Relaxed structures from a DFT study of Se on Si's site at the antiphase boundary on (110) in SiC (F-43m)

They can include metastable forms and reference structures, such as a clean host or a free molecule. Learned potentials proposed many of the starting structures, and made any amorphous part.

A guest at one site (C176SeSi175), relaxed in r2SCAN:
352
Lattice="6.1609 -8.7129 0 6.1609 8.7129 0 0 0 34.0665" pbc="T T T"
Si 7.7 -6.299 0.623
Si 4.611 -6.327 0.662
C 6.157 -5.235 0.675
Si 1.539 -1.974 0.669
Si 4.622 -1.97 0.662
Si 7.7 -1.965 0.66
Si 10.777 -1.97 0.662
C 3.076 -0.877 0.675
C 6.159 -0.88 0.676
C 9.24 -0.879 0.676
Si 4.627 2.386 0.662
Si 7.7 2.386 0.667
C 3.081 3.478 0.675
C 6.16 3.478 0.678
C 9.239 3.478 0.678
C 6.162 7.836 0.675
Si 6.117 -8.528 2.22
Si 3.074 -4.144 2.218
Si 6.154 -4.112 2.181
Si 9.245 -4.112 2.181
C 4.614 -3.054 2.205
C 7.7 -3.057 2.204
Si 3.121 0.185 2.22
Si 6.17 0.209 2.219
Si 9.229 0.209 2.219
C 1.539 1.265 2.157
C 4.624 1.298 2.202
C 7.699 1.3 2.204
C 10.775 1.298 2.202
Si 6.164 4.569 2.218
C 4.624 5.658 2.205
C 7.699 5.658 2.205
Si 4.572 -6.355 3.738
Se 7.699 -6.341 3.724
Si 1.539 -1.978 3.738
Si 4.626 -1.973 3.74
Si 7.7 -1.968 3.739
Si 10.773 -1.973 3.74
Si 4.665 2.357 3.738
Si 7.699 2.382 3.737
C 6.101 -5.206 3.775
C 3.079 -0.881 3.777
C 6.161 -0.882 3.775
C 9.238 -0.882 3.775
C 3.136 3.506 3.776
C 6.163 3.479 3.774
C 9.236 3.479 3.774
C 6.159 7.832 3.777
Si 6.119 -8.519 5.332
Si 3.075 -4.141 5.331
C 4.616 -3.061 5.251
C 7.699 -3.061 5.253
Si 3.119 0.194 5.332
Si 6.169 0.213 5.33
Si 9.23 0.213 5.33
C 1.539 1.277 5.303
C 4.624 1.296 5.256
C 7.699 1.298 5.253
C 10.775 1.296 5.256
Si 6.163 4.572 5.331
C 4.622 5.652 5.251
C 7.699 5.654 5.252
Si 6.155 -4.11 5.371
Si 9.244 -4.11 5.37
Si 4.612 -6.34 6.787
Si 7.699 -6.315 6.819
Si 1.539 -1.989 6.782
Si 4.622 -1.983 6.785
Si 7.699 -1.98 6.79
Si 10.777 -1.983 6.785
Si 4.626 2.373 6.787
Si 7.699 2.373 6.782
C 6.155 -5.239 6.915
C 3.074 -0.885 6.912
C 6.159 -0.885 6.909
C 9.24 -0.885 6.909
C 3.083 3.474 6.915
C 6.16 3.472 6.908
C 9.239 3.472 6.908
C 6.164 7.828 6.912
C 6.158 -4.556 8.404
C 3.081 -0.205 8.395
C 6.159 -0.203 8.398
C 9.24 -0.203 8.398
C 3.08 4.156 8.404
C 6.16 4.153 8.398
C 9.239 4.153 8.398
C 6.157 8.508 8.395
Si 4.615 -3.463 8.532
Si 7.7 -3.46 8.535
Si 1.539 0.876 8.536
Si 4.621 0.893 8.53
Si 7.699 0.893 8.528
Si 10.778 0.893 8.53
Si 4.623 5.25 8.532
Si 7.699 5.248 8.529
Si 6.157 -5.664 9.982
Si 3.079 -1.309 9.982
Si 6.159 -1.305 9.98
Si 9.24 -1.305 9.98
C 1.539 1.969 10.046
Si 3.081 3.049 9.982
Si 6.16 3.05 9.979
Si 9.239 3.05 9.979
Si 6.159 7.404 9.982
C 4.619 -2.385 10.053
C 7.7 -2.384 10.056
C 4.62 1.97 10.053
C 7.7 1.97 10.053
C 10.78 1.97 10.053
C 4.619 6.328 10.053
C 7.7 6.327 10.052
C 6.16 -4.565 11.529
C 3.079 -0.208 11.528
C 6.159 -0.208 11.529
C 9.24 -0.208 11.53
C 3.079 4.148 11.529
C 6.159 4.148 11.529
C 9.24 4.148 11.529
C 6.159 8.505 11.528
Si 4.619 -3.477 11.567
Si 7.7 -3.477 11.568
Si 1.539 0.878 11.566
Si 4.62 0.879 11.567
Si 7.7 0.88 11.567
Si 10.78 0.879 11.567
Si 4.619 5.236 11.567
Si 7.7 5.235 11.567
Si 6.159 -5.658 13.082
C 4.619 -2.388 13.098
C 7.7 -2.388 13.099
Si 3.079 -1.302 13.082
Si 6.16 -1.301 13.082
Si 9.24 -1.301 13.082
C 1.539 1.968 13.096
C 4.619 1.968 13.098
C 7.7 1.968 13.098
C 10.78 1.968 13.098
Si 3.079 3.055 13.082
Si 6.16 3.055 13.082
Si 9.24 3.055 13.082
C 4.619 6.324 13.098
C 7.7 6.325 13.098
Si 6.159 7.411 13.082
C 6.16 -4.565 14.625
Si 4.619 -3.476 14.632
Si 7.7 -3.476 14.633
C 3.079 -0.209 14.624
C 6.16 -0.209 14.625
C 9.24 -0.209 14.625
Si 1.539 0.88 14.631
Si 4.619 0.881 14.632
Si 7.7 0.881 14.632
Si 10.78 0.881 14.632
C 3.079 4.147 14.625
C 6.16 4.148 14.625
C 9.24 4.148 14.625
Si 4.619 5.237 14.632
Si 7.7 5.237 14.632
C 6.159 8.504 14.624
Si 6.16 -5.655 16.169
C 4.619 -2.387 16.168
C 7.7 -2.387 16.169
Si 3.079 -1.299 16.168
Si 6.16 -1.299 16.169
Si 9.24 -1.299 16.169
C 1.539 1.969 16.168
C 4.619 1.969 16.168
C 7.7 1.969 16.169
C 10.78 1.969 16.168
Si 3.079 3.058 16.169
Si 6.16 3.058 16.169
Si 9.24 3.058 16.169
C 4.619 6.326 16.168
C 7.7 6.326 16.168
Si 6.16 7.414 16.168
C 6.16 -4.564 17.712
Si 4.619 -3.474 17.705
Si 7.7 -3.474 17.706
C 3.079 -0.207 17.712
C 6.16 -0.207 17.712
C 9.24 -0.207 17.712
Si 1.539 0.882 17.705
Si 4.619 0.882 17.706
Si 7.7 0.882 17.706
Si 10.78 0.882 17.706
C 3.079 4.149 17.712
C 6.16 4.149 17.712
C 9.24 4.149 17.712
Si 4.619 5.238 17.705
Si 7.7 5.238 17.705
C 6.16 8.505 17.712
C 4.619 -2.386 19.239
C 7.7 -2.386 19.239
C 1.539 1.971 19.239
C 4.619 1.971 19.239
C 7.7 1.971 19.239
C 10.78 1.971 19.239
C 4.619 6.327 19.239
C 7.7 6.327 19.239
Si 6.16 -5.654 19.256
Si 3.079 -1.298 19.256
Si 6.16 -1.298 19.256
Si 9.24 -1.298 19.256
Si 3.079 3.058 19.256
Si 6.16 3.058 19.256
Si 9.24 3.058 19.256
Si 6.16 7.415 19.256
C 6.16 -4.561 20.808
Si 4.619 -3.474 20.772
Si 7.7 -3.474 20.772
C 3.079 -0.204 20.808
C 6.16 -0.204 20.808
C 9.24 -0.204 20.808
Si 1.539 0.883 20.772
Si 4.619 0.883 20.772
Si 7.7 0.883 20.772
Si 10.78 0.883 20.772
C 3.079 4.152 20.808
C 6.16 4.152 20.808
C 9.24 4.152 20.808
Si 4.619 5.239 20.772
Si 7.7 5.239 20.772
C 6.16 8.509 20.808
C 4.619 -2.382 22.285
C 7.7 -2.382 22.285
C 1.539 1.975 22.285
C 4.62 1.975 22.285
C 7.7 1.975 22.285
C 10.78 1.975 22.285
C 4.619 6.331 22.285
C 7.7 6.331 22.285
Si 6.16 -5.656 22.36
Si 3.079 -1.3 22.36
Si 6.16 -1.3 22.36
Si 9.24 -1.3 22.36
Si 3.079 3.056 22.36
Si 6.16 3.056 22.36
Si 9.24 3.056 22.36
Si 6.16 7.413 22.36
Si 4.619 -3.462 23.81
Si 7.7 -3.462 23.809
Si 1.539 0.894 23.809
Si 4.62 0.894 23.81
Si 7.7 0.894 23.81
Si 10.78 0.894 23.81
Si 4.62 5.251 23.81
Si 7.7 5.251 23.81
C 6.16 -4.556 23.939
C 3.079 -0.199 23.94
C 6.16 -0.199 23.939
C 9.24 -0.199 23.939
C 3.079 4.157 23.939
C 6.16 4.157 23.94
C 9.24 4.157 23.94
C 6.16 8.514 23.94
C 6.16 -5.242 25.426
C 3.079 -0.886 25.426
C 6.16 -0.886 25.426
C 9.24 -0.886 25.426
C 3.079 3.47 25.426
C 6.16 3.471 25.426
C 9.24 3.471 25.426
C 6.16 7.827 25.426
Si 4.619 -6.336 25.556
Si 7.7 -6.336 25.556
Si 1.539 -1.98 25.556
Si 4.619 -1.979 25.556
Si 7.7 -1.979 25.555
Si 10.78 -1.979 25.556
Si 4.62 2.377 25.556
Si 7.7 2.377 25.556
Si 6.16 -8.498 27.006
Si 3.079 -4.142 27.006
Si 6.16 -4.141 27.005
Si 9.24 -4.141 27.005
Si 3.079 0.215 27.006
Si 6.16 0.215 27.006
Si 9.24 0.215 27.006
Si 6.16 4.571 27.006
C 4.619 -3.06 27.08
C 7.7 -3.06 27.08
C 1.539 1.296 27.08
C 4.619 1.296 27.08
C 7.7 1.296 27.08
C 10.78 1.296 27.08
C 4.62 5.653 27.08
C 7.7 5.653 27.081
Si 4.619 -6.324 28.593
Si 7.7 -6.324 28.592
C 6.159 -5.238 28.558
Si 1.539 -1.968 28.593
Si 4.619 -1.968 28.593
Si 7.7 -1.968 28.592
Si 10.78 -1.968 28.593
C 3.079 -0.881 28.558
C 6.16 -0.881 28.558
C 9.24 -0.881 28.558
Si 4.62 2.388 28.593
Si 7.7 2.388 28.593
C 3.079 3.475 28.558
C 6.16 3.475 28.558
C 9.24 3.475 28.558
C 6.16 7.832 28.558
Si 6.159 -8.5 30.109
Si 3.079 -4.144 30.11
Si 6.159 -4.143 30.107
Si 9.24 -4.143 30.107
C 4.619 -3.056 30.127
C 7.7 -3.056 30.126
Si 3.08 0.213 30.109
Si 6.16 0.213 30.109
Si 9.24 0.213 30.109
C 1.539 1.3 30.126
C 4.619 1.3 30.127
C 7.7 1.3 30.127
C 10.78 1.3 30.127
Si 6.16 4.569 30.11
C 4.62 5.656 30.127
C 7.7 5.657 30.128
Si 4.617 -6.325 31.658
Si 7.7 -6.322 31.652
C 6.159 -5.235 31.654
Si 1.539 -1.969 31.66
Si 4.619 -1.967 31.658
Si 7.7 -1.967 31.656
Si 10.78 -1.967 31.658
C 3.079 -0.878 31.655
C 6.159 -0.878 31.654
C 9.24 -0.878 31.654
Si 4.621 2.388 31.658
Si 7.7 2.388 31.659
C 3.08 3.478 31.654
C 6.16 3.478 31.655
C 9.239 3.478 31.655
C 6.16 7.835 31.655
Si 6.154 -8.499 33.193
Si 3.077 -4.145 33.196
Si 6.157 -4.138 33.187
Si 9.242 -4.138 33.187
C 4.617 -3.056 33.198
C 7.7 -3.056 33.196
Si 3.084 0.214 33.193
Si 6.161 0.213 33.195
Si 9.238 0.213 33.195
C 1.539 1.297 33.197
C 4.62 1.301 33.198
C 7.7 1.3 33.198
C 10.779 1.301 33.198
Si 6.161 4.568 33.196
C 4.621 5.657 33.198
C 7.7 5.657 33.2

A guest at one site (C176SeSi175), relaxed in r2SCAN:
352
Lattice="6.1609 -8.7129 0 6.1609 8.7129 0 0 0 34.0665" pbc="T T T"
Si 7.701 -6.323 0.645
Si 4.615 -6.334 0.667
C 6.151 -5.249 0.676
Si 1.54 -1.975 0.664
Si 4.624 -1.978 0.658
Si 7.701 -1.973 0.673
Si 10.778 -1.978 0.658
C 3.089 -0.895 0.658
C 6.161 -0.887 0.677
C 9.241 -0.887 0.677
Si 4.626 2.379 0.667
Si 7.701 2.381 0.671
C 3.09 3.463 0.676
C 6.162 3.47 0.678
C 9.24 3.47 0.678
C 6.152 7.818 0.658
C 1.54 1.154 2.094
Si 6.132 -8.556 2.215
Si 3.078 -4.146 2.218
Si 6.16 -4.137 2.206
Si 9.242 -4.137 2.206
C 4.615 -3.052 2.199
C 7.701 -3.054 2.216
Si 3.109 0.157 2.215
Si 6.167 0.2 2.223
Si 9.236 0.2 2.223
C 4.619 1.292 2.212
C 7.701 1.292 2.206
C 10.783 1.292 2.212
Si 6.164 4.567 2.218
C 4.626 5.661 2.199
C 7.701 5.656 2.203
Se 7.701 -6.089 3.404
Si 1.54 -1.969 3.736
Si 4.623 -1.97 3.743
Si 7.701 -1.97 3.745
Si 10.779 -1.97 3.743
Si 7.701 2.385 3.737
Si 4.573 -6.347 3.758
C 6.018 -5.167 3.829
C 3.083 -0.888 3.779
C 6.162 -0.886 3.781
C 9.24 -0.886 3.781
Si 4.669 2.366 3.758
C 3.224 3.546 3.829
C 6.174 3.478 3.773
C 9.228 3.478 3.773
C 6.158 7.825 3.779
Si 6.164 -8.491 5.323
Si 3.078 -4.139 5.331
C 7.701 -3.067 5.264
C 4.612 -3.045 5.264
Si 3.077 0.222 5.323
Si 6.164 0.206 5.335
Si 9.239 0.206 5.335
C 1.54 1.295 5.272
C 4.627 1.288 5.264
C 7.701 1.294 5.255
C 10.775 1.288 5.264
Si 6.163 4.573 5.331
C 4.63 5.668 5.264
C 7.701 5.656 5.254
Si 6.14 -4.119 5.384
Si 9.262 -4.119 5.384
Si 4.618 -6.333 6.781
Si 7.701 -6.324 6.764
Si 1.54 -1.975 6.78
Si 4.616 -1.968 6.787
Si 7.701 -1.98 6.792
Si 10.786 -1.968 6.787
Si 4.623 2.38 6.781
Si 7.701 2.377 6.78
C 6.157 -5.237 6.929
C 3.079 -0.881 6.915
C 6.163 -0.886 6.917
C 9.239 -0.886 6.917
C 3.085 3.476 6.929
C 6.162 3.473 6.91
C 9.24 3.473 6.91
C 6.163 7.832 6.915
C 6.16 -4.553 8.41
C 3.078 -0.191 8.393
C 6.162 -0.196 8.401
C 9.241 -0.196 8.401
C 3.081 4.16 8.41
C 6.161 4.161 8.397
C 9.241 4.161 8.397
C 6.163 8.522 8.393
Si 4.62 -3.457 8.531
Si 7.701 -3.461 8.539
Si 1.54 0.902 8.521
Si 4.622 0.9 8.529
Si 7.701 0.898 8.53
Si 10.781 0.9 8.529
Si 4.621 5.256 8.531
Si 7.701 5.255 8.526
Si 6.161 -5.653 9.984
Si 3.079 -1.292 9.978
Si 6.161 -1.295 9.981
Si 9.242 -1.295 9.981
C 1.54 1.978 10.05
Si 3.081 3.06 9.984
Si 6.161 3.061 9.978
Si 9.241 3.061 9.978
Si 6.163 7.42 9.978
C 4.619 -2.375 10.054
C 7.701 -2.376 10.057
C 4.621 1.979 10.054
C 7.701 1.979 10.053
C 10.781 1.979 10.054
C 4.623 6.338 10.054
C 7.701 6.337 10.05
C 6.161 -4.556 11.533
C 3.08 -0.199 11.53
C 6.161 -0.199 11.532
C 9.241 -0.199 11.532
C 3.081 4.157 11.533
C 6.161 4.157 11.53
C 9.241 4.157 11.53
C 6.161 8.514 11.53
Si 4.62 -3.468 11.567
Si 7.701 -3.469 11.569
Si 1.54 0.887 11.565
Si 4.621 0.887 11.567
Si 7.701 0.887 11.567
Si 10.781 0.887 11.567
Si 4.621 5.244 11.567
Si 7.701 5.244 11.565
Si 6.161 -5.649 13.084
C 4.621 -2.381 13.1
C 7.701 -2.381 13.101
Si 3.08 -1.293 13.082
Si 6.161 -1.293 13.084
Si 9.241 -1.293 13.084
C 1.54 1.976 13.098
C 4.621 1.976 13.1
C 7.701 1.976 13.099
C 10.782 1.976 13.1
Si 3.081 3.064 13.084
Si 6.161 3.064 13.082
Si 9.241 3.064 13.082
C 4.621 6.332 13.1
C 7.701 6.332 13.098
Si 6.161 7.42 13.082
C 6.161 -4.559 14.627
Si 4.621 -3.47 14.633
Si 7.701 -3.47 14.634
C 3.081 -0.202 14.626
C 6.161 -0.202 14.627
C 9.241 -0.202 14.627
Si 1.54 0.887 14.632
Si 4.621 0.887 14.633
Si 7.701 0.887 14.633
Si 10.782 0.887 14.633
C 3.081 4.154 14.627
C 6.161 4.154 14.626
C 9.241 4.154 14.626
Si 4.621 5.243 14.633
Si 7.701 5.243 14.632
C 6.161 8.51 14.626
Si 6.161 -5.65 16.17
C 4.621 -2.382 16.17
C 7.701 -2.382 16.171
Si 3.081 -1.293 16.17
Si 6.161 -1.293 16.17
Si 9.241 -1.293 16.17
C 1.54 1.974 16.169
C 4.621 1.974 16.17
C 7.701 1.975 16.17
C 10.782 1.974 16.17
Si 3.081 3.063 16.17
Si 6.161 3.063 16.17
Si 9.241 3.063 16.17
C 4.621 6.331 16.17
C 7.701 6.331 16.169
Si 6.161 7.42 16.17
C 6.161 -4.56 17.714
Si 4.621 -3.471 17.707
Si 7.701 -3.471 17.707
C 3.081 -0.204 17.713
C 6.161 -0.204 17.714
C 9.241 -0.204 17.714
Si 1.54 0.885 17.706
Si 4.621 0.885 17.707
Si 7.701 0.886 17.707
Si 10.782 0.885 17.707
C 3.081 4.152 17.714
C 6.161 4.153 17.713
C 9.241 4.153 17.713
Si 4.621 5.242 17.707
Si 7.701 5.242 17.706
C 6.161 8.509 17.713
C 4.621 -2.384 19.24
C 7.701 -2.384 19.241
C 1.54 1.973 19.24
C 4.621 1.973 19.24
C 7.701 1.973 19.24
C 10.782 1.973 19.24
C 4.621 6.329 19.24
C 7.701 6.329 19.24
Si 6.161 -5.652 19.257
Si 3.081 -1.296 19.257
Si 6.161 -1.296 19.257
Si 9.241 -1.296 19.257
Si 3.081 3.06 19.257
Si 6.161 3.061 19.257
Si 9.241 3.061 19.257
Si 6.161 7.417 19.257
C 6.161 -4.56 20.809
Si 4.621 -3.473 20.773
Si 7.701 -3.473 20.773
C 3.081 -0.204 20.808
C 6.161 -0.204 20.809
C 9.241 -0.204 20.809
Si 1.54 0.883 20.772
Si 4.621 0.883 20.773
Si 7.701 0.883 20.773
Si 10.782 0.883 20.773
C 3.081 4.153 20.809
C 6.161 4.153 20.809
C 9.241 4.153 20.809
Si 4.621 5.24 20.773
Si 7.701 5.239 20.773
C 6.161 8.509 20.808
C 4.621 -2.382 22.286
C 7.701 -2.382 22.286
C 1.54 1.974 22.285
C 4.621 1.974 22.286
C 7.701 1.974 22.286
C 10.782 1.974 22.286
C 4.621 6.33 22.286
C 7.701 6.33 22.286
Si 6.161 -5.657 22.36
Si 3.081 -1.301 22.36
Si 6.161 -1.301 22.36
Si 9.241 -1.301 22.36
Si 3.081 3.056 22.36
Si 6.161 3.056 22.36
Si 9.241 3.056 22.36
Si 6.161 7.412 22.36
Si 4.621 -3.465 23.81
Si 7.701 -3.465 23.81
Si 1.54 0.892 23.809
Si 4.621 0.892 23.81
Si 7.701 0.892 23.81
Si 10.782 0.892 23.81
Si 4.621 5.248 23.81
Si 7.701 5.248 23.81
C 6.161 -4.558 23.94
C 3.081 -0.202 23.939
C 6.161 -0.202 23.94
C 9.241 -0.202 23.94
C 3.081 4.155 23.94
C 6.161 4.154 23.94
C 9.241 4.154 23.94
C 6.161 8.511 23.939
C 6.161 -5.247 25.425
C 3.081 -0.891 25.425
C 6.161 -0.89 25.426
C 9.241 -0.89 25.426
C 3.08 3.466 25.425
C 6.161 3.466 25.426
C 9.241 3.466 25.426
C 6.161 7.822 25.425
Si 4.621 -6.34 25.556
Si 7.701 -6.34 25.554
Si 1.54 -1.984 25.556
Si 4.621 -1.984 25.556
Si 7.701 -1.984 25.557
Si 10.782 -1.984 25.556
Si 4.621 2.373 25.556
Si 7.701 2.372 25.556
Si 6.161 -8.504 27.004
Si 3.081 -4.148 27.006
Si 6.161 -4.148 27.005
Si 9.242 -4.148 27.005
Si 3.081 0.209 27.004
Si 6.161 0.209 27.006
Si 9.241 0.209 27.006
Si 6.161 4.565 27.006
C 4.621 -3.066 27.079
C 7.701 -3.066 27.08
C 1.54 1.29 27.077
C 4.621 1.29 27.08
C 7.701 1.29 27.081
C 10.782 1.29 27.08
C 4.621 5.647 27.079
C 7.701 5.646 27.079
Si 4.621 -6.332 28.593
Si 7.701 -6.332 28.589
C 6.161 -5.245 28.556
Si 1.54 -1.975 28.592
Si 4.621 -1.975 28.593
Si 7.701 -1.975 28.594
Si 10.782 -1.975 28.593
C 3.081 -0.889 28.555
C 6.161 -0.888 28.558
C 9.241 -0.888 28.558
Si 4.621 2.381 28.593
Si 7.701 2.381 28.594
C 3.081 3.468 28.556
C 6.161 3.468 28.558
C 9.242 3.468 28.558
C 6.161 7.824 28.555
Si 6.161 -8.509 30.106
Si 3.081 -4.152 30.11
Si 6.161 -4.153 30.108
Si 9.241 -4.153 30.108
C 4.621 -3.065 30.125
C 7.701 -3.065 30.127
Si 3.08 0.203 30.106
Si 6.161 0.204 30.111
Si 9.241 0.204 30.111
C 1.54 1.29 30.118
C 4.621 1.291 30.126
C 7.701 1.292 30.127
C 10.782 1.291 30.126
Si 6.161 4.561 30.11
C 4.62 5.648 30.125
C 7.701 5.648 30.125
Si 7.701 -6.335 31.649
C 3.081 -0.889 31.649
C 6.16 7.824 31.649
Si 4.621 -6.333 31.661
C 6.162 -5.245 31.651
Si 1.54 -1.977 31.658
Si 4.621 -1.977 31.659
Si 7.701 -1.979 31.663
Si 10.781 -1.977 31.659
C 6.162 -0.888 31.655
C 9.241 -0.888 31.655
Si 4.621 2.38 31.661
Si 7.701 2.38 31.661
C 3.079 3.467 31.651
C 6.161 3.469 31.654
C 9.241 3.469 31.654
Si 6.159 -8.509 33.189
Si 3.081 -4.155 33.197
Si 6.158 -4.158 33.194
Si 9.244 -4.158 33.194
C 4.623 -3.069 33.194
C 7.701 -3.069 33.204
Si 3.082 0.204 33.189
Si 6.161 0.202 33.198
Si 9.241 0.202 33.198
C 1.54 1.292 33.179
C 4.622 1.291 33.198
C 7.701 1.292 33.2
C 10.78 1.291 33.198
Si 6.16 4.558 33.197
C 4.619 5.644 33.194
C 7.701 5.647 33.196
